Relaxed point defects in Cu2SnSe2S (Cmc21)

Each is one defect in a periodic cell, named by the atoms that it adds and removes. Nearby atoms may have rearranged, and its site needn't be the most stable one. Unless it was free, the lattice is the bulk crystal's, which may come from another functional.

One Cu vacancy (Cu15S8Se16Sn8), relaxed in r2SCAN:
47
Lattice="0 -6.8368 6.5466 0 0 -13.0932 11.8823 0 0" pbc="T T T"
Cu 1.895 -1.206 -9.862
Sn 5.932 -1.215 -9.801
Cu 10.002 -1.185 -9.831
S 0.004 -2.218 -9.064
Se 3.839 -2.365 -8.935
Se 8.047 -2.344 -8.945
Sn 5.915 -5.593 -6.499
Cu 10.023 -5.639 -6.545
Cu 4.053 -2.299 -6.522
Cu 7.839 -2.243 -6.543
Sn 11.88 -2.241 -6.507
S 0.009 -4.614 -5.777
S 5.938 -1.227 -5.792
Se 3.79 -4.547 -5.706
Se 8.057 -4.499 -5.677
Se 2.105 -1.074 -5.681
Se 9.785 -1.062 -5.669
Sn 0.001 -4.614 -3.278
Cu 4.06 -4.589 -3.335
Cu 7.836 -4.603 -3.279
Cu 10.007 -1.182 -3.268
Cu 1.903 -1.114 -3.277
Sn 5.934 -1.206 -3.235
S 5.935 -5.619 -2.526
S 0.022 -2.202 -2.516
Se 2.103 -5.771 -2.418
Se 9.787 -5.768 -2.402
Se 3.831 -2.354 -2.395
Se 8.049 -2.349 -2.401
Cu 1.892 -5.661 -0.025
Cu 9.99 -5.653 -0.006
Sn 5.938 -5.632 0.028
Sn 0.057 -2.197 0.049
Cu 4.008 -2.226 0.02
Cu 7.841 -2.231 -0.002
S 0.001 -4.638 0.739
S 5.941 -1.209 0.74
Se 3.834 -4.489 0.877
Se 8.044 -4.484 0.876
Se 9.8 -1.073 0.863
Se 2.104 -1.016 0.86
Sn 0.049 -4.657 3.3
Cu 3.986 -4.641 3.283
Cu 7.839 -4.6 3.278
S 5.935 -5.613 4.027
Se 9.793 -5.76 4.148
Se 2.085 -5.762 4.234
